Relaxed structures from a DFT study of an O vacancy near the interface of amorphous HfO2 on amorphous InGaZn4O7

They can include metastable forms and reference structures, such as a clean host or a free molecule. Learned potentials proposed many of the starting structures, and made any amorphous part.

A reaction's end (Ga11H2Hf40In11O156Zn44, charge +2), relaxed in r2SCAN:
264
Lattice="11 0 0 0 11 0 0 0 26.5684" pbc="T T T"
O 6.992 0.56 0.006
O 2.902 6.447 0.619
O 10.866 7.118 0.579
In 1.35 2.635 0.83
O 9.581 9.521 0.943
O 1.739 9.94 1.043
Zn 10.951 10.88 1.025
O 6.42 9.168 1.081
Zn 6.205 2.018 1.213
Zn 7.213 7.247 1.184
O 6.121 5.618 1.403
Zn 2.799 8.366 1.363
O 1.2 4.57 1.453
In 7.906 10.497 1.706
Zn 3.163 0.145 1.763
O 10.796 1.623 2.038
Zn 4.331 6.016 1.961
Zn 10.105 7.937 2.211
O 7.795 1.432 2.437
O 2.586 1.89 2.373
O 5.523 3.054 2.683
O 8.856 4.17 2.707
Zn 6.87 4.417 2.755
O 8.334 7.356 2.806
O 4.057 7.786 2.821
Ga 9.273 2.416 2.855
Zn 5.449 9.021 2.885
Zn 1.418 5.219 3.205
O 3.436 5.394 3.603
O 0.086 6.587 3.637
O 6.956 9.99 3.647
O 4.048 10.594 3.563
Zn 0.97 1.889 3.682
In 3.725 3.205 3.661
O 10.268 9.249 3.913
In 8.979 5.791 4.136
Zn 5.784 0.439 4.331
O 1.7 3.558 4.377
O 9.976 1.919 4.558
O 2.198 8.436 4.58
Zn 8.23 8.852 4.64
Zn 10.189 0 4.742
O 7.044 4.911 4.655
Ga 3.526 7.004 4.668
Ga 0.41 8.025 4.763
O 1.38 0.391 5.014
Ga 2.853 10.138 4.951
O 4.905 2.085 5.075
Zn 6.289 3.386 5.499
O 5.063 7.474 5.575
O 8.239 7.243 5.692
O 10.034 5.015 5.833
Zn 1.027 4.71 5.869
Zn 9.545 3.133 6.13
Zn 6.482 6.193 6.108
O 8.901 10.38 6.073
O 2.399 6.116 6.21
O 6.07 10.907 6.285
Ga 1.206 1.42 6.596
O 0.079 7.926 6.558
O 7.761 2.455 6.708
Zn 5.401 9.043 6.697
O 3.495 9.839 6.681
Zn 4.656 1.226 6.804
Ga 7.717 0.539 6.917
O 0.465 3.06 6.896
O 5.347 4.565 6.889
In 9.447 6.596 7.332
O 2.826 1.277 7.444
Zn 10.255 9.592 7.374
Zn 3.69 5.287 7.508
O 0.077 0.375 7.625
Zn 1.849 7.534 7.632
O 7.647 5.525 7.977
O 6.353 8.349 8.286
In 6.588 3.662 8.419
Ga 2.707 10.514 8.377
O 5.255 2.023 8.491
O 7.722 0.281 8.723
Zn 0.655 3.908 8.709
O 10.76 5.633 8.695
O 9.433 8.415 8.73
O 1.47 9.151 8.684
O 3.449 6.912 8.816
O 2.615 4.179 8.889
Zn 3.321 2.379 9.207
Ga 0.255 0.947 9.393
Zn 4.649 8.357 9.389
O 4.212 10.255 9.526
Zn 5.763 0.559 9.627
In 6.764 6.459 9.611
O 2.046 0.751 9.814
O 10.703 2.616 9.796
In 7.735 9.355 9.774
O 5.357 4.904 10.023
In 0.011 8.982 10.289
O 10.127 10.895 10.345
Zn 8.29 1.356 10.424
O 7.387 3.125 10.403
Ga 10.334 5.939 10.447
In 3.304 5.522 10.462
O 6.071 8.017 10.807
O 8.479 6.127 10.855
O 4.089 2.09 11.02
O 0.62 7.134 10.985
O 6.927 10.984 11.08
Zn 5.589 3.351 11.358
O 8.98 8.876 11.475
In 3.342 10.973 11.494
Zn 8.463 4.269 11.615
O 10.465 4.56 11.692
Zn 10.803 2.621 11.76
O 1.595 9.781 11.885
O 2.325 4.578 12.093
O 3.738 6.908 12.06
Zn 2.086 7.947 12.163
Zn 9.455 10.621 12.241
O 9.116 1.588 12.285
Zn 2.768 2.641 12.405
Zn 8.345 7.397 12.523
Ga 5.198 7.949 12.538
O 4.735 9.737 12.556
Zn 6.408 10.768 12.939
O 1.035 1.802 12.975
Zn 0.603 5.403 13.073
O 5.162 3.991 13.17
O 3.743 0.929 13.444
O 6.584 7.032 13.376
O 8.206 4.084 13.539
Zn 3.5 5.069 13.648
O 1.406 7.088 13.75
Zn 1.06 10.854 13.685
O 6.566 1.595 13.789
Ga 8.297 2.25 13.86
Zn 6.507 5.092 13.921
O 9.569 6.643 13.853
O 10.229 9.955 13.889
Zn 10.761 8.095 14.324
O 7.19 9.583 14.298
O 2.97 3.177 14.408
O 10.951 4.235 14.624
Zn 4.095 10.246 14.575
Hf 4.829 2.211 14.684
O 4.548 8.191 14.703
O 2.199 9.706 14.853
Hf 1.153 2.66 15
O 9.332 1.505 15.193
Hf 9.279 5.222 15.292
Hf 2.606 7.689 15.376
Hf 8.78 10.292 15.403
O 3.118 5.73 15.461
Hf 6.542 7.835 15.508
O 0.994 0.828 15.632
O 7.26 5.869 15.576
O 4.79 0.658 16.022
O 5.113 3.738 16.068
O 0.667 7.91 16.138
O 8.496 8.31 16.117
O 8.194 3.731 16.222
O 7.57 0.426 16.59
O 10.273 9.954 16.684
O 1.861 3.262 16.828
Hf 1.334 10.212 16.856
O 5.403 6.535 17.016
O 5.907 9.072 17.027
O 9.788 5.965 17.078
O 2.935 8.723 17.146
Hf 8.758 2.052 17.226
Hf 3.393 4.608 17.15
Hf 6.602 4.693 17.347
Hf 10.144 7.948 17.479
Hf 5.855 0.037 17.67
O 1.966 0.603 18.122
O 10.276 3.455 18.073
Hf 4.49 7.902 18.164
O 10.158 0.985 18.337
O 7.283 2.857 18.355
O 2.981 6.201 18.373
Hf 0.94 2.219 18.524
O 4.909 4.257 18.524
O 0.458 9.233 18.654
O 7.703 5.831 18.764
O 8.794 8.617 18.944
O 4.704 9.86 18.978
O 7.478 0.256 19.065
O 5.098 1.475 19.234
O 2.329 3.752 19.224
Hf 9.612 5.059 19.161
O 0.193 6.624 19.214
Hf 9.333 10.581 19.602
O 5.584 7.34 19.835
Hf 4.193 3.201 20.097
Hf 1.812 5.622 20.078
Hf 7.653 7.524 20.189
Hf 7.222 1.995 20.332
O 8.665 3.596 20.443
Hf 1.112 8.83 20.445
O 0.686 1.901 20.537
Hf 4.393 10.963 20.588
O 10.961 4.578 20.746
O 2.684 7.496 20.737
O 2.442 10.302 20.783
O 8.978 1.11 20.904
O 8.976 6.316 20.956
O 5.897 3.421 21.141
O 10.874 10.335 21.067
O 3.389 1.659 21.27
O 3.495 4.873 21.283
O 8.399 9.501 21.323
O 6.188 0.508 21.473
Hf 10.095 2.704 21.54
Hf 4.682 7.337 21.684
O 4.827 9.375 21.833
Hf 1.642 0.76 22.015
O 10.969 7.903 22.03
O 6.776 7.857 22.099
O 1.348 5.804 22.365
Hf 10.169 5.841 22.493
Hf 6.766 9.922 22.549
O 5.671 5.878 22.746
O 7.726 2.482 22.784
O 1.599 2.938 22.889
Hf 9.98 9.874 22.905
O 10.802 1.066 23.029
Hf 6.429 4.048 23.027
Hf 2.774 4.439 23.146
O 10.237 3.872 23.23
O 1.357 9.695 23.157
O 3.572 7.466 23.411
Hf 1.519 7.611 23.443
O 8.244 5.468 23.522
O 8.271 10.842 23.642
O 4.537 3.455 23.702
O 8.9 8.233 23.775
O 2.481 0.797 24.022
H 3.805 10.214 24.042
Hf 7.122 7.092 24.091
H 3.848 9.468 24.087
O 5.609 0.714 24.419
O 6.205 8.982 24.423
O 10.897 6.676 24.496
Hf 7.661 1.504 24.597
Hf 0.367 2.427 24.56
O 2.404 5.66 24.762
Zn 9.043 4.132 24.94
O 7.096 3.584 25.047
O 10.675 9.804 24.961
Hf 4.013 1.952 25.068
O 9.422 2.064 25.215
Hf 1.709 10.312 25.234
O 5.611 6.217 25.313
O 1.927 8.254 25.337
Hf 3.84 7.085 25.44
O 2.26 3.018 25.503
Hf 9.817 8.111 25.671
O 10.873 4.122 25.775
Hf 5.538 10.145 25.938
O 8.057 7.227 26.001
O 0.762 0.96 26.113
Zn 5.904 4.546 26.305
Hf 1.014 5.698 26.341
O 3.818 0.293 26.405
O 4.956 2.881 26.549
O 4.234 8.697 26.493

A reaction's end (Ga11H2Hf40In11O156Zn44, charge +2), relaxed in HSE06:
264
Lattice="11 0 0 0 11 0 0 0 26.5684" pbc="T T T"
H 4.237 0.654 0.542
O 2.997 6.687 0.578
O 10.927 7.094 0.587
In 1.507 2.568 0.819
Zn 10.939 10.92 0.904
O 6.422 8.989 0.973
O 9.627 9.498 0.975
Zn 7.284 7.144 1.107
O 1.82 10.028 1.139
O 4.908 0.254 1.171
O 1.439 4.563 1.346
Zn 5.953 1.992 1.4
O 6.103 5.604 1.359
Zn 2.615 8.36 1.52
In 7.888 10.451 1.627
O 10.8 1.664 1.96
Zn 4.333 6.048 1.955
Zn 3.129 0.035 2.238
Zn 10.079 7.902 2.202
O 7.729 1.427 2.263
O 2.563 1.869 2.479
Ga 9.218 2.385 2.734
O 5.398 3.238 2.727
O 8.825 4.148 2.699
Zn 6.853 4.459 2.747
O 8.32 7.296 2.792
O 4.036 7.841 2.799
Zn 5.485 8.983 2.808
Zn 1.38 5.202 3.127
O 3.385 5.439 3.576
O 0.045 6.536 3.639
O 6.939 9.982 3.577
Zn 0.881 1.904 3.692
In 3.661 3.248 3.743
O 10.209 9.194 3.945
O 3.963 10.509 3.921
In 8.96 5.753 4.142
Zn 5.7 0.305 4.444
O 1.634 3.587 4.354
O 9.903 1.882 4.465
O 2.116 8.38 4.543
Zn 8.207 8.808 4.591
O 7.042 4.908 4.664
Ga 3.473 6.979 4.695
Zn 10.137 10.968 4.746
Ga 0.338 7.962 4.787
O 1.274 0.334 5.06
O 4.905 2.08 5.072
Ga 2.71 10.031 5.168
Zn 6.292 3.376 5.492
O 5.018 7.445 5.584
O 8.236 7.225 5.69
O 9.993 4.979 5.844
Zn 0.984 4.708 5.865
Zn 9.515 3.077 6.082
Zn 6.457 6.177 6.103
O 8.82 10.382 6.065
O 2.368 6.102 6.185
O 5.95 10.847 6.38
Ga 1.161 1.357 6.64
O 0.057 7.93 6.59
O 7.722 2.41 6.697
Zn 4.643 1.326 6.825
Zn 5.268 8.946 6.83
Ga 7.631 0.505 6.935
O 0.447 3.013 6.878
O 5.307 4.528 6.891
O 3.259 9.512 6.867
In 9.415 6.57 7.337
O 2.814 1.116 7.396
Zn 10.148 9.578 7.369
Zn 3.656 5.305 7.501
Zn 1.937 7.678 7.59
O 0.018 0.341 7.663
O 7.59 5.539 7.982
In 6.537 3.693 8.44
O 6.227 8.317 8.406
O 5.207 2.048 8.536
Ga 2.659 10.473 8.494
O 7.654 0.253 8.735
Zn 0.606 3.889 8.697
O 10.673 5.59 8.708
O 9.329 8.406 8.73
O 3.425 6.895 8.762
O 1.395 9.153 8.821
O 2.572 4.165 8.91
Zn 3.282 2.377 9.243
Ga 0.227 0.93 9.416
Zn 5.733 0.542 9.627
In 6.744 6.493 9.623
O 4.173 10.25 9.627
Zn 4.55 8.305 9.676
O 2.026 0.807 9.814
O 10.668 2.599 9.802
In 7.668 9.363 9.832
O 5.339 4.943 10.044
In 10.866 8.953 10.263
Zn 8.273 1.365 10.434
O 7.358 3.136 10.399
In 3.284 5.561 10.429
O 10.085 10.905 10.362
Ga 10.302 5.93 10.454
O 8.458 6.106 10.86
O 6.235 8.051 10.917
O 0.533 7.161 11.017
O 6.917 0.027 11.099
O 4.051 2.125 11.063
Zn 5.563 3.376 11.366
O 8.98 8.893 11.491
In 3.348 0.025 11.56
Zn 8.469 4.259 11.61
O 3.753 7.334 11.568
O 10.492 4.566 11.695
Zn 10.786 2.623 11.766
O 1.592 9.915 11.961
Zn 2.031 8.049 12.096
O 2.439 4.721 12.16
O 9.109 1.605 12.306
Zn 9.479 10.636 12.263
Zn 2.762 2.715 12.436
Zn 8.308 7.395 12.506
Ga 5.191 8.017 12.581
O 4.77 9.815 12.616
O 1.045 1.879 12.994
Zn 6.444 10.81 12.964
Zn 0.617 5.46 13.063
O 5.172 3.994 13.202
O 6.553 7.025 13.397
O 3.753 0.977 13.482
O 8.224 4.095 13.537
O 1.477 7.146 13.708
Zn 1.078 10.877 13.718
O 6.591 1.617 13.837
Zn 3.518 4.981 13.807
O 9.586 6.659 13.833
Ga 8.317 2.269 13.887
Zn 6.531 5.093 13.931
O 10.237 9.972 13.912
Zn 10.779 8.105 14.301
O 7.214 9.59 14.309
O 2.964 3.17 14.458
O 10.979 4.278 14.624
O 4.541 8.145 14.63
Zn 4.109 10.276 14.594
Hf 4.847 2.214 14.709
O 2.239 9.735 14.906
Hf 1.129 2.671 15.02
O 9.366 1.534 15.207
Hf 9.293 5.241 15.279
Hf 2.614 7.709 15.377
Hf 8.801 10.286 15.425
O 3.096 5.747 15.523
Hf 6.564 7.837 15.506
O 0.993 0.83 15.63
O 7.284 5.877 15.58
O 4.819 0.675 16.042
O 5.11 3.768 16.073
O 0.677 7.924 16.111
O 8.518 8.309 16.108
O 8.214 3.744 16.217
O 7.607 0.439 16.599
O 10.29 9.954 16.708
O 1.859 3.258 16.842
Hf 1.35 10.224 16.864
O 5.445 6.572 17.01
O 5.901 9.098 16.992
O 9.807 5.97 17.063
Hf 8.794 2.072 17.23
Hf 3.397 4.594 17.185
O 2.952 8.721 17.156
Hf 6.626 4.705 17.343
Hf 10.178 7.944 17.48
Hf 5.894 0.051 17.679
O 1.986 0.616 18.119
O 10.308 3.456 18.054
Hf 4.52 7.923 18.162
O 10.193 1.002 18.344
O 7.312 2.87 18.347
O 3.02 6.215 18.375
Hf 0.965 2.227 18.537
O 4.94 4.27 18.519
O 7.732 5.837 18.746
O 0.482 9.236 18.667
O 8.813 8.626 18.903
O 4.755 9.877 18.985
O 7.512 0.267 19.071
Hf 9.643 5.064 19.139
O 5.145 1.49 19.244
O 2.381 3.778 19.201
O 0.219 6.609 19.163
Hf 9.372 10.578 19.595
O 5.611 7.35 19.832
Hf 1.849 5.662 20.045
Hf 4.236 3.227 20.099
Hf 7.69 7.528 20.155
Hf 7.262 2.006 20.332
O 8.71 3.602 20.42
Hf 1.166 8.89 20.456
O 0.741 1.935 20.555
Hf 4.448 10.988 20.597
O -0.001 4.593 20.723
O 2.713 7.528 20.706
O 2.497 10.345 20.794
O 9.017 1.115 20.89
O 9.025 6.326 20.903
O 5.95 3.47 21.108
O 10.909 10.368 21.079
O 3.446 1.688 21.261
O 3.54 4.918 21.256
O 8.435 9.478 21.254
O 6.226 0.537 21.501
Hf 10.122 2.704 21.525
Hf 4.729 7.367 21.687
O 4.909 9.39 21.814
Hf 1.713 0.792 22.043
O 0.001 7.933 22
O 6.83 7.823 22.066
O 1.385 5.833 22.335
Hf 10.216 5.843 22.436
Hf 6.86 9.899 22.477
O 7.779 2.52 22.744
O 5.657 5.93 22.847
O 1.723 2.945 22.947
Hf 10.047 9.925 22.947
O 10.88 1.116 23.045
Hf 6.523 4.099 22.973
Hf 2.823 4.525 23.117
O 10.296 3.895 23.193
O 1.403 9.725 23.161
O 8.269 5.489 23.439
Hf 1.51 7.649 23.414
O 3.55 7.591 23.362
O 8.312 10.916 23.536
O 4.585 3.533 23.633
O 8.927 8.302 23.778
O 2.714 0.692 23.951
Hf 7.165 7.107 24.101
O 10.898 6.654 24.428
O 6.304 9.002 24.362
O 5.597 0.774 24.599
Hf 7.73 1.527 24.602
Hf 0.378 2.513 24.569
O 2.526 5.753 24.747
Hf 4.014 2.064 24.915
Zn 9.06 4.22 24.924
O 7.096 3.65 24.991
O 10.718 9.825 24.956
O 9.444 2.178 25.203
O 1.761 8.201 25.345
Hf 1.92 10.318 25.256
O 5.586 6.437 25.401
Hf 3.828 7.354 25.373
O 2.266 3.077 25.474
Hf 9.918 8.111 25.638
O 10.892 4.22 25.74
O 3.891 9.366 25.794
O 8.181 7.135 25.949
Hf 5.777 10.164 25.892
O 0.804 0.973 26.033
Zn 5.849 4.583 26.238
O 7.436 0.296 26.302
H 3.236 0.759 26.261
Hf 1.095 5.729 26.285
O 4.966 2.851 26.494

A reaction's end (Ga11H2Hf40In11O156Zn44, charge +2), relaxed in HSE06:
264
Lattice="11 0 0 0 11 0 0 0 26.5684" pbc="T T T"
H 3.663 0.745 0.085
O 3.019 6.739 0.569
O 10.918 7.114 0.578
In 1.374 2.679 0.87
O 6.507 8.925 0.881
Zn 10.98 10.909 0.946
O 9.638 9.503 0.951
Zn 7.305 7.113 1.115
O 1.837 10.039 1.119
O 5.004 0.064 1.245
Zn 5.832 1.867 1.403
O 1.447 4.663 1.371
O 6.114 5.585 1.356
Zn 2.625 8.394 1.571
In 7.896 10.459 1.612
O 10.78 1.675 1.961
Zn 4.368 6.104 1.957
Zn 3.219 0.118 2.148
Zn 10.095 7.92 2.203
O 7.721 1.424 2.263
O 2.531 1.906 2.447
Zn 5.393 9.22 2.581
Ga 9.194 2.379 2.746
O 5.367 3.21 2.667
O 8.822 4.146 2.687
Zn 6.842 4.402 2.732
O 8.344 7.293 2.793
O 4.075 7.895 2.792
Zn 1.411 5.255 3.165
O 6.938 9.983 3.539
O 3.413 5.474 3.574
O 0.045 6.555 3.645
Zn 0.889 1.904 3.71
In 3.661 3.261 3.727
O 10.207 9.207 3.927
O 3.942 10.575 3.911
In 8.963 5.738 4.132
Zn 5.711 0.301 4.429
O 1.643 3.607 4.35
O 9.905 1.892 4.466
O 2.119 8.397 4.524
Zn 8.157 8.747 4.491
O 7.035 4.901 4.643
Ga 3.498 7.017 4.685
Zn 10.103 10.971 4.736
Ga 0.337 7.986 4.786
O 1.259 0.346 5.061
O 4.913 2.1 5.059
Ga 2.707 10.057 5.145
Zn 6.294 3.383 5.503
O 5.012 7.439 5.628
O 8.234 7.22 5.673
O 9.996 4.982 5.841
Zn 0.989 4.716 5.873
Zn 9.518 3.082 6.088
Zn 6.462 6.177 6.09
O 8.814 10.402 6.068
O 2.365 6.119 6.184
O 5.948 10.863 6.374
Ga 1.157 1.357 6.644
O 0.054 7.949 6.586
O 7.724 2.424 6.708
Zn 4.638 1.343 6.809
Zn 5.275 8.966 6.824
Ga 7.627 0.517 6.935
O 0.447 3.016 6.88
O 5.315 4.536 6.896
O 3.252 9.528 6.851
In 9.418 6.577 7.325
O 2.814 1.13 7.397
Zn 10.122 9.59 7.35
Zn 3.664 5.325 7.487
Zn 1.948 7.691 7.576
O 0.032 0.333 7.676
O 7.599 5.544 7.981
In 6.545 3.696 8.439
O 6.235 8.333 8.406
O 5.21 2.055 8.528
Ga 2.663 10.479 8.485
O 7.656 0.263 8.736
Zn 0.612 3.896 8.697
O 10.672 5.596 8.705
O 9.326 8.412 8.723
O 3.437 6.901 8.762
O 1.421 9.144 8.835
O 2.576 4.173 8.907
Zn 3.287 2.384 9.236
Ga 0.237 0.933 9.423
Zn 5.736 0.549 9.617
In 6.747 6.5 9.614
O 4.179 10.256 9.62
Zn 4.553 8.312 9.665
O 2.036 0.81 9.815
O 10.68 2.603 9.806
In 7.664 9.37 9.829
O 5.348 4.947 10.048
In 10.86 8.95 10.238
Zn 8.275 1.365 10.434
O 7.363 3.137 10.4
In 3.292 5.564 10.424
O 10.094 10.905 10.365
Ga 10.301 5.932 10.45
O 8.457 6.109 10.858
O 6.231 8.052 10.915
O 0.524 7.168 11.021
O 6.914 0.032 11.097
O 4.053 2.132 11.061
Zn 5.566 3.379 11.361
O 8.977 8.898 11.487
In 3.356 0.029 11.551
Zn 8.471 4.262 11.607
O 3.748 7.332 11.575
O 10.494 4.57 11.695
Zn 10.791 2.628 11.768
O 1.605 9.928 11.973
Zn 2.028 8.058 12.086
O 2.443 4.721 12.159
O 9.116 1.604 12.304
Zn 9.493 10.633 12.261
Zn 2.766 2.716 12.437
Zn 8.307 7.398 12.498
Ga 5.191 8.018 12.573
O 4.773 9.817 12.619
O 1.047 1.89 13.005
Zn 6.452 10.808 12.961
Zn 0.63 5.46 13.055
O 5.177 3.992 13.203
O 6.552 7.029 13.396
O 3.757 0.985 13.479
O 8.229 4.095 13.537
O 1.479 7.151 13.704
Zn 1.086 10.886 13.718
O 6.598 1.614 13.839
Zn 3.524 4.984 13.802
O 9.58 6.667 13.831
Ga 8.322 2.268 13.88
Zn 6.535 5.096 13.923
O 10.242 9.975 13.918
Zn 10.781 8.106 14.291
O 7.217 9.592 14.315
O 2.969 3.176 14.47
O 10.988 4.285 14.626
O 4.543 8.15 14.635
Zn 4.112 10.279 14.589
Hf 4.854 2.216 14.704
O 2.243 9.744 14.912
Hf 1.135 2.677 15.029
O 9.366 1.536 15.207
Hf 9.297 5.244 15.269
Hf 2.615 7.714 15.37
Hf 8.806 10.285 15.429
O 3.1 5.752 15.519
Hf 6.568 7.839 15.501
O 0.993 0.836 15.638
O 7.286 5.879 15.576
O 4.825 0.678 16.042
O 5.116 3.77 16.073
O 0.676 7.933 16.106
O 8.521 8.31 16.113
O 8.22 3.75 16.221
O 7.618 0.437 16.612
O 10.288 9.961 16.727
O 1.866 3.259 16.86
Hf 1.35 10.226 16.866
O 5.447 6.569 17.007
O 5.904 9.097 16.993
O 9.805 5.97 17.057
Hf 8.806 2.076 17.223
Hf 3.405 4.593 17.173
O 2.952 8.719 17.155
Hf 6.632 4.707 17.336
Hf 10.183 7.938 17.478
Hf 5.897 0.049 17.675
O 1.977 0.617 18.132
O 10.318 3.455 18.052
Hf 4.523 7.926 18.153
O 7.316 2.853 18.341
O 10.188 1.008 18.367
O 3.02 6.208 18.369
O 4.945 4.269 18.517
Hf 0.967 2.231 18.561
O 7.73 5.832 18.744
O 0.5 9.22 18.667
O 8.823 8.617 18.913
O 4.748 9.88 18.982
O 7.497 0.24 19.086
Hf 9.64 5.058 19.135
O 2.384 3.77 19.232
O 0.215 6.589 19.15
O 5.15 1.494 19.252
Hf 9.364 10.57 19.592
O 5.613 7.35 19.823
Hf 1.847 5.666 20.03
Hf 4.256 3.235 20.099
Hf 7.689 7.528 20.159
Hf 7.262 1.989 20.324
O 8.705 3.591 20.415
Hf 1.174 8.908 20.461
O 0.747 1.944 20.596
Hf 4.457 10.986 20.6
O 10.985 4.587 20.729
O 2.702 7.535 20.701
O 2.496 10.371 20.802
O 9.014 1.098 20.894
O 9.018 6.318 20.898
O 5.97 3.46 21.113
O 10.895 10.36 21.076
O 3.587 4.97 21.23
O 3.472 1.697 21.288
O 8.428 9.473 21.275
O 6.226 0.532 21.519
Hf 10.093 2.692 21.55
Hf 4.734 7.346 21.673
O 4.898 9.38 21.808
O 10.993 7.917 21.991
Hf 1.741 0.816 22.06
O 6.819 7.82 22.067
O 1.396 5.815 22.319
Hf 10.213 5.825 22.424
Hf 6.833 9.887 22.511
O 7.854 2.528 22.738
O 5.67 5.915 22.842
Hf 10.01 9.905 22.917
O 1.833 2.961 23.019
Hf 6.599 4.105 22.96
O 10.918 1.122 23.06
Hf 2.886 4.581 23.094
O 1.419 9.696 23.144
O 10.344 3.888 23.211
O 3.545 7.555 23.344
O 8.283 5.483 23.418
Hf 1.504 7.613 23.389
O 8.312 10.917 23.535
O 4.637 3.554 23.616
O 8.896 8.299 23.779
O 2.712 0.677 24.036
Hf 7.142 7.1 24.112
O 10.89 6.635 24.417
O 6.266 8.98 24.388
O 5.594 0.778 24.59
Hf 7.763 1.529 24.624
Hf 0.441 2.498 24.59
O 2.564 5.735 24.751
Hf 4.056 2.123 24.852
Zn 9.115 4.214 24.935
O 10.707 9.793 24.919
O 7.136 3.649 24.98
O 9.489 2.175 25.209
Hf 1.816 10.237 25.195
O 1.745 8.139 25.33
O 5.57 6.417 25.397
Hf 3.848 7.396 25.362
O 2.306 3 25.573
Hf 9.883 8.091 25.637
O 3.839 9.431 25.728
O 10.966 4.199 25.777
O 8.195 7.044 25.931
Hf 5.747 10.205 25.948
O 0.848 0.932 26.045
Zn 5.873 4.563 26.246
O 7.453 0.305 26.281
Hf 1.13 5.79 26.286
H 2.984 0.989 26.402
O 5 2.82 26.447
